Relaxed structures from a DFT study of the reaction Ti(NMe2)4 → Ti(NMe2)3* + NMe2* (dissociative adsorption) on bare W(110)

They can include metastable forms and reference structures, such as a clean host or a free molecule. Learned potentials proposed many of the starting structures, and made any amorphous part.

A slab (C8H24N4TiW64), relaxed in r2SCAN+rVV10 with the first 32 atoms held:
101
Lattice="10.9511 0 0 -3.6504 10.3248 0 0 0 25" pbc="T T F"
W 0.913 1.291 6
W 3.65 1.291 6
W 6.388 1.291 6
W 9.126 1.291 6
W 0 3.872 6
W 2.738 3.872 6
W 5.475 3.872 6
W 8.213 3.872 6
W -0.913 6.453 6
W 1.825 6.453 6
W 4.563 6.453 6
W 7.301 6.453 6
W -1.825 9.034 6
W 0.913 9.034 6
W 3.65 9.034 6
W 6.388 9.034 6
W 0 0 8.235
W 2.738 0 8.235
W 5.476 0 8.235
W 8.213 0 8.235
W -0.913 2.581 8.235
W 1.825 2.581 8.235
W 4.563 2.581 8.235
W 7.301 2.581 8.235
W -1.825 5.162 8.235
W 0.913 5.162 8.235
W 3.65 5.162 8.235
W 6.388 5.162 8.235
W -2.738 7.744 8.235
W 0 7.744 8.235
W 2.738 7.744 8.235
W 5.475 7.744 8.235
W 0.907 1.291 10.464
W 3.667 1.277 10.486
W 6.366 1.306 10.49
W 9.105 1.302 10.483
W 0.006 3.869 10.473
W 2.756 3.859 10.484
W 5.494 3.861 10.486
W 8.213 3.872 10.469
W 1.83 6.449 10.473
W -0.912 6.453 10.477
W 4.561 6.458 10.464
W 7.3 6.458 10.472
W -1.83 9.033 10.472
W 0.912 9.034 10.47
W 3.633 9.05 10.483
W 6.386 9.036 10.467
W 8.207 0.004 12.605
W -0.899 2.584 12.619
W 1.795 2.576 12.629
W -1.811 5.17 12.617
W 0.909 5.165 12.637
W 3.646 5.193 12.629
W 6.406 5.2 12.596
W -0.002 7.727 12.617
W 2.74 7.729 12.619
W 8.207 7.748 12.641
W 5.483 7.764 12.623
W -0.942 10.295 12.595
W 7.284 10.311 12.623
W 4.574 2.573 12.778
W 7.307 2.612 12.811
W 1.798 10.308 12.811
H 1.95 2.98 14.796
H 3.314 4.91 14.799
N 4.079 2.922 14.928
N 7.627 2.645 15.03
N 1.874 9.995 15.03
H 9.735 2.384 15.118
H 2.826 8.097 15.12
H 2.655 1.358 15.155
Ti 5.789 1.714 15.237
H 5.079 4.785 15.156
H 8.811 0.888 15.285
C 2.771 2.42 15.335
C 4.116 4.322 15.337
H 6.9 4.636 15.262
H 3.926 9.468 15.285
H -0.246 10.016 15.261
H 8.636 4.461 15.446
H 0.5 8.439 15.447
C 8.809 1.946 15.549
C 2.928 9.116 15.55
C 7.67 3.977 15.658
C 0.634 9.511 15.658
H 2.548 2.624 16.39
H 3.852 4.461 16.393
H 8.89 2.061 16.637
H 2.847 9.004 16.638
H 7.542 3.892 16.746
H 0.671 9.661 16.746
H 7.321 0.636 17.207
N 5.588 1.856 17.185
H 3.919 3.026 17.702
C 6.625 1.126 17.889
C 4.722 2.462 18.165
H 6.201 0.342 18.537
H 7.221 1.791 18.536
H 4.263 1.704 18.82
H 5.278 3.15 18.822

A slab (C8H24N4TiW64), relaxed in r2SCAN+rVV10 with the first 32 atoms held:
101
Lattice="10.9511 0 0 -3.6504 10.3248 0 0 0 25" pbc="T T F"
W 0.913 1.291 6
W 3.65 1.291 6
W 6.388 1.291 6
W 9.126 1.291 6
W 0 3.872 6
W 2.738 3.872 6
W 5.475 3.872 6
W 8.213 3.872 6
W -0.913 6.453 6
W 1.825 6.453 6
W 4.563 6.453 6
W 7.301 6.453 6
W -1.825 9.034 6
W 0.913 9.034 6
W 3.65 9.034 6
W 6.388 9.034 6
W 0 0 8.235
W 2.738 0 8.235
W 5.476 0 8.235
W 8.213 0 8.235
W -0.913 2.581 8.235
W 1.825 2.581 8.235
W 4.563 2.581 8.235
W 7.301 2.581 8.235
W -1.825 5.162 8.235
W 0.913 5.162 8.235
W 3.65 5.162 8.235
W 6.388 5.162 8.235
W -2.738 7.744 8.235
W 0 7.744 8.235
W 2.738 7.744 8.235
W 5.475 7.744 8.235
W 0.913 1.29 10.47
W 3.634 1.303 10.487
W 6.371 1.303 10.483
W 9.121 1.292 10.471
W 0.019 3.862 10.484
W 2.759 3.854 10.492
W 5.46 3.886 10.485
W 8.217 3.87 10.466
W 1.842 6.437 10.483
W -0.911 6.451 10.466
W 4.563 6.453 10.47
W 7.307 6.453 10.473
W -1.825 9.03 10.472
W 0.915 9.029 10.462
W 3.644 9.039 10.473
W 6.388 9.034 10.477
W 8.219 0.003 12.637
W 7.336 2.589 12.621
W 10.022 2.578 12.615
W -1.811 5.171 12.631
W 0.912 5.158 12.604
W 6.421 5.183 12.601
W -2.731 7.739 12.641
W -0.013 7.724 12.617
W 2.733 7.755 12.625
W 5.481 7.76 12.612
W -0.933 10.293 12.594
W 1.834 10.297 12.631
W 7.288 10.322 12.62
W 1.816 2.56 12.82
W 4.563 2.59 12.782
W 3.679 5.173 12.798
H 5.806 0.246 14.714
N 5 2.214 14.938
N 1.489 2.607 15.023
N 3.635 5.521 15.041
H 2.803 7.479 14.956
H 4.026 0.32 15.102
H 7.12 2.186 15.075
Ti 3.336 3.47 15.236
H 0.531 4.495 15.243
H 5.762 5.467 15.214
C 4.987 0.797 15.277
H 6.385 3.785 15.302
H 1.615 6.188 15.253
H 2.098 0.593 15.358
H 0.361 0.861 15.403
H -0.536 3.114 15.405
H 5.052 7.063 15.364
C 6.249 2.73 15.507
C 2.633 6.5 15.47
C 0.479 3.478 15.638
C 4.903 6.001 15.617
C 1.331 1.3 15.678
H 5.295 0.615 16.315
H 2.727 6.741 16.537
H 6.283 2.566 16.593
H 0.604 3.5 16.729
H 4.903 5.901 16.711
H 1.37 1.411 16.768
N 3.408 3.321 17.212
H 3.67 1.227 17.323
H 2.902 5.318 17.666
C 3.651 2.106 17.962
C 3.149 4.383 18.161
H 4.603 2.149 18.516
H 2.861 1.94 18.712
H 2.306 4.13 18.823
H 4.017 4.566 18.814

A slab (C8H24N4TiW64), relaxed in r2SCAN+rVV10 with the first 32 atoms held:
101
Lattice="10.9511 0 0 -3.6504 10.3248 0 0 0 25" pbc="T T F"
W 0.913 1.291 6
W 3.65 1.291 6
W 6.388 1.291 6
W 9.126 1.291 6
W 0 3.872 6
W 2.738 3.872 6
W 5.476 3.872 6
W 8.213 3.872 6
W -0.913 6.453 6
W 1.825 6.453 6
W 4.563 6.453 6
W 7.301 6.453 6
W -1.825 9.034 6
W 0.913 9.034 6
W 3.65 9.034 6
W 6.388 9.034 6
W 0 0 8.235
W 2.738 0 8.235
W 5.476 0 8.235
W 8.213 0 8.235
W -0.913 2.581 8.235
W 1.825 2.581 8.235
W 4.563 2.581 8.235
W 7.301 2.581 8.235
W -1.825 5.162 8.235
W 0.913 5.162 8.235
W 3.65 5.162 8.235
W 6.388 5.162 8.235
W -2.738 7.744 8.235
W 0 7.744 8.235
W 2.738 7.744 8.235
W 5.476 7.744 8.235
W 0.908 1.291 10.463
W 3.667 1.277 10.485
W 6.366 1.306 10.49
W 9.105 1.302 10.483
W 0.006 3.869 10.472
W 2.755 3.859 10.483
W 5.493 3.861 10.485
W 8.213 3.872 10.47
W 1.83 6.449 10.473
W -0.913 6.453 10.476
W 4.561 6.458 10.463
W 7.301 6.459 10.471
W -1.83 9.033 10.472
W 0.912 9.034 10.47
W 3.633 9.05 10.483
W 6.386 9.036 10.466
W 8.207 0.005 12.604
W -0.898 2.584 12.619
W 1.796 2.576 12.628
W -1.81 5.171 12.616
W 0.91 5.165 12.636
W 3.646 5.192 12.629
W 6.406 5.199 12.595
W -0.002 7.726 12.616
W 2.74 7.729 12.619
W 8.206 7.748 12.641
W 5.483 7.763 12.622
W -0.942 10.295 12.595
W 7.284 10.311 12.622
W 4.575 2.573 12.778
W 7.308 2.612 12.811
W 1.798 10.308 12.811
H 1.957 2.98 14.807
H 3.313 4.903 14.807
N 4.086 2.919 14.929
N 7.631 2.643 15.029
N 1.877 9.993 15.03
H 9.739 2.383 15.118
H 5.081 4.786 15.147
H 2.83 8.096 15.118
H 2.661 1.356 15.153
Ti 5.794 1.712 15.236
H 8.816 0.887 15.283
C 2.779 2.416 15.34
C 4.122 4.319 15.338
H 6.901 4.633 15.265
H 3.929 9.467 15.284
H -0.243 10.012 15.263
H 8.637 4.46 15.444
H 0.505 8.436 15.448
C 8.814 1.945 15.548
C 2.931 9.114 15.548
C 7.673 3.974 15.658
C 0.637 9.508 15.659
H 2.564 2.613 16.398
H 3.869 4.458 16.397
H 8.894 2.06 16.636
H 2.85 9.001 16.637
H 7.548 3.888 16.747
H 0.675 9.658 16.747
H 7.33 0.63 17.209
N 5.596 1.85 17.186
H 3.932 3.029 17.707
C 6.632 1.117 17.891
C 4.73 2.454 18.167
H 6.205 0.33 18.534
H 7.224 1.78 18.542
H 4.262 1.693 18.814
H 5.288 3.132 18.833

A slab (C8H24N4TiW64), relaxed in r2SCAN+rVV10 with the first 32 atoms held:
101
Lattice="10.9511 0 0 -3.6504 10.3248 0 0 0 25" pbc="T T F"
W 0.913 1.291 6
W 3.65 1.291 6
W 6.388 1.291 6
W 9.126 1.291 6
W 0 3.872 6
W 2.738 3.872 6
W 5.475 3.872 6
W 8.213 3.872 6
W -0.913 6.453 6
W 1.825 6.453 6
W 4.563 6.453 6
W 7.301 6.453 6
W -1.825 9.034 6
W 0.913 9.034 6
W 3.65 9.034 6
W 6.388 9.034 6
W 0 0 8.235
W 2.738 0 8.235
W 5.476 0 8.235
W 8.213 0 8.235
W -0.913 2.581 8.235
W 1.825 2.581 8.235
W 4.563 2.581 8.235
W 7.301 2.581 8.235
W -1.825 5.162 8.235
W 0.913 5.162 8.235
W 3.65 5.162 8.235
W 6.388 5.162 8.235
W -2.738 7.744 8.235
W 0 7.744 8.235
W 2.738 7.744 8.235
W 5.475 7.744 8.235
W 0.938 1.276 10.486
W 3.652 1.283 10.496
W 6.386 1.295 10.474
W 9.132 1.289 10.468
W 0.014 3.864 10.483
W 2.731 3.87 10.495
W 5.477 3.879 10.456
W 8.213 3.871 10.465
W -0.903 6.444 10.473
W 1.825 6.464 10.466
W 4.564 6.455 10.468
W 7.302 6.458 10.476
W -1.826 9.035 10.468
W 0.891 9.045 10.482
W 3.64 9.046 10.484
W 6.385 9.031 10.471
W 7.297 2.591 12.617
W 10.028 2.568 12.596
W 6.383 5.147 12.632
W 3.68 5.176 12.618
W 9.106 5.15 12.623
W 0.005 7.698 12.607
W 2.738 7.729 12.613
W 5.469 7.743 12.642
W 8.197 7.728 12.607
W 4.603 10.316 12.626
W 7.29 10.314 12.618
W 4.589 2.6 12.666
W 0.882 5.136 12.703
W 5.524 0.006 12.765
W 1.879 2.625 12.771
W -0.949 10.321 12.78
N 1.286 3.973 14.497
H -0.586 2.971 14.851
H 3.229 4.788 14.886
N 5.87 0.011 14.951
Ti 4.166 1.204 14.983
N -1.034 10.182 15.02
H 7.047 1.779 15.128
H -0.444 8.141 15.084
H 7.977 0.244 15.167
C 0.124 3.658 15.344
H 1.45 8.387 15.277
H 0.612 0.503 15.375
C 2.282 4.567 15.403
C 7.032 0.741 15.474
H 1.83 1.753 15.539
H -2.125 8.445 15.516
H 3.187 8.554 15.533
H -0.436 4.56 15.619
C -1.104 8.843 15.601
C 1.637 0.689 15.733
H 5.471 4.172 15.727
C 2.214 9.052 15.669
H 1.901 5.499 15.837
H 2.551 3.868 16.207
H 0.443 3.154 16.268
N 4.599 2.409 16.41
H 7.021 0.751 16.574
C 5.277 3.652 16.666
H -0.822 8.855 16.667
H 2.059 9.2 16.749
H 1.674 0.505 16.815
H 6.242 3.483 17.171
H 4.684 4.311 17.319
H 3.906 0.675 17.399
C 4.295 1.682 17.625
H 3.531 2.184 18.241
H 5.189 1.537 18.251

A slab (C8H24N4TiW64), relaxed in r2SCAN+rVV10 with the first 32 atoms held:
101
Lattice="10.9511 0 0 -3.6504 10.3248 0 0 0 25" pbc="T T F"
W 0.913 1.291 6
W 3.65 1.291 6
W 6.388 1.291 6
W 9.126 1.291 6
W 0 3.872 6
W 2.738 3.872 6
W 5.475 3.872 6
W 8.213 3.872 6
W -0.913 6.453 6
W 1.825 6.453 6
W 4.563 6.453 6
W 7.301 6.453 6
W -1.825 9.034 6
W 0.913 9.034 6
W 3.65 9.034 6
W 6.388 9.034 6
W 0 0 8.235
W 2.738 0 8.235
W 5.476 0 8.235
W 8.213 0 8.235
W -0.913 2.581 8.235
W 1.825 2.581 8.235
W 4.563 2.581 8.235
W 7.301 2.581 8.235
W -1.825 5.162 8.235
W 0.913 5.162 8.235
W 3.65 5.162 8.235
W 6.388 5.162 8.235
W -2.738 7.744 8.235
W 0 7.744 8.235
W 2.738 7.744 8.235
W 5.475 7.744 8.235
W 0.907 1.293 10.465
W 3.651 1.282 10.483
W 6.376 1.311 10.485
W 9.102 1.303 10.475
W 0 3.87 10.469
W 2.754 3.859 10.488
W 5.497 3.857 10.495
W 8.196 3.881 10.483
W -0.915 6.446 10.47
W 1.829 6.449 10.46
W 4.573 6.444 10.483
W 7.29 6.462 10.488
W -1.821 9.039 10.469
W 0.909 9.02 10.455
W 3.661 9.03 10.474
W 6.385 9.043 10.465
W 2.734 0.001 12.629
W 10.925 0.009 12.603
W -0.893 2.585 12.614
W 1.789 2.579 12.625
W 3.616 5.144 12.605
W -1.805 5.174 12.606
W 0.909 5.171 12.64
W 0.029 7.748 12.622
W 2.738 7.715 12.63
W -2.7 7.765 12.614
W 1.815 10.282 12.638
W 4.544 10.284 12.632
W 6.391 5.215 12.735
W 5.466 7.743 12.706
W 4.516 2.531 12.804
W 7.315 2.61 12.785
N 6.04 6.671 14.507
H 8.156 7.139 14.654
H 3.089 0.472 15.04
Ti 5.972 1.188 14.954
N 4.218 2.28 14.997
N 7.609 2.434 15.018
H 4.038 6.243 15.094
H 8.585 0.544 15.23
C 7.21 7.164 15.245
H 9.665 1.937 15.314
H 2.135 1.971 15.304
H 6.951 4.415 15.34
C 3.1 1.472 15.498
H 5.056 4.137 15.48
C 4.959 6.654 15.513
C 8.66 1.578 15.595
H 8.671 4.15 15.634
H 7.044 8.175 15.631
H 1.793 8.269 15.582
C 7.672 3.706 15.744
H 3.312 4.04 15.72
C 4.258 3.49 15.82
H 4.74 7.675 15.852
H 7.453 6.5 16.088
N 2.162 10.181 16.318
H 5.257 6.064 16.391
C 1.849 8.794 16.538
H 3.188 1.319 16.584
H 8.592 1.569 16.692
H 7.476 3.562 16.818
H 4.402 3.25 16.886
H 0.879 8.675 17.048
H 2.609 8.306 17.168
H 6.158 1.659 17.369
C 5.962 0.59 17.559
H 6.806 0.223 18.163
H 5.056 0.543 18.182

A slab (C8H24N4TiW64), relaxed in r2SCAN+rVV10 with the first 32 atoms held:
101
Lattice="10.9511 0 0 -3.6504 10.3248 0 0 0 25" pbc="T T F"
W 0.913 1.291 6
W 3.65 1.291 6
W 6.388 1.291 6
W 9.126 1.291 6
W 0 3.872 6
W 2.738 3.872 6
W 5.476 3.872 6
W 8.213 3.872 6
W -0.913 6.453 6
W 1.825 6.453 6
W 4.563 6.453 6
W 7.301 6.453 6
W -1.825 9.034 6
W 0.913 9.034 6
W 3.65 9.034 6
W 6.388 9.034 6
W 0 0 8.235
W 2.738 0 8.235
W 5.476 0 8.235
W 8.213 0 8.235
W -0.913 2.581 8.235
W 1.825 2.581 8.235
W 4.563 2.581 8.235
W 7.301 2.581 8.235
W -1.825 5.162 8.235
W 0.913 5.162 8.235
W 3.65 5.162 8.235
W 6.388 5.162 8.235
W -2.738 7.744 8.235
W 0 7.744 8.235
W 2.738 7.744 8.235
W 5.476 7.744 8.235
W -1.811 9.05 10.436
W 0.897 1.298 10.469
W 3.647 1.305 10.489
W 6.382 1.296 10.483
W 9.123 1.29 10.474
W -0.018 3.875 10.494
W 2.739 3.865 10.485
W 5.479 3.865 10.463
W 8.215 3.868 10.472
W 7.299 6.445 10.483
W -0.911 6.456 10.468
W 1.823 6.452 10.463
W 4.562 6.454 10.474
W 0.926 9.032 10.461
W 3.672 9.018 10.494
W 6.39 9.032 10.478
W 10.939 0.019 12.627
W -0.903 2.566 12.634
W 7.279 2.56 12.628
W 6.361 5.123 12.597
W 0.901 5.169 12.621
W 3.643 5.197 12.6
W 0.02 7.727 12.631
W 2.733 7.747 12.632
W -2.696 7.786 12.598
W -0.915 10.285 12.571
W 1.826 10.301 12.639
W 4.561 10.321 12.639
W 1.827 2.605 12.723
W 4.543 2.561 12.732
W 9.078 5.147 12.855
W 5.517 7.723 12.861
N 3.158 2.541 14.469
H 3.153 0.42 14.77
H 3.103 4.641 14.853
Ti 7.7 6.947 14.939
N 8.854 5.154 15.021
N 5.699 7.678 15.054
C 3.109 1.36 15.341
H 7.033 4.09 15.28
H 6.407 9.663 15.319
C 3.149 3.685 15.392
H -0.204 6.048 15.354
H 4.942 5.753 15.454
H 4.656 9.465 15.545
H 8.482 3.145 15.622
H 3.751 7.045 15.641
H -0.618 8.745 15.587
C 8.036 4.147 15.716
H -0.279 4.307 15.692
C 5.638 8.998 15.714
C -0.83 5.255 15.767
C 4.807 6.778 15.799
H 2.184 1.356 15.93
H 3.975 1.328 16.017
H 2.258 3.661 16.034
H 4.044 3.674 16.028
N -2.325 7.838 16.36
C -1.087 8.544 16.551
H 7.957 4.389 16.787
H -1.02 5.471 16.826
H 5.785 8.894 16.796
H 5.01 6.833 16.878
H -1.244 9.5 17.074
H -0.381 7.956 17.159
H 7.111 6.872 17.466
C 8.013 7.481 17.62
H 7.704 8.367 18.197
H -2.257 6.893 18.256
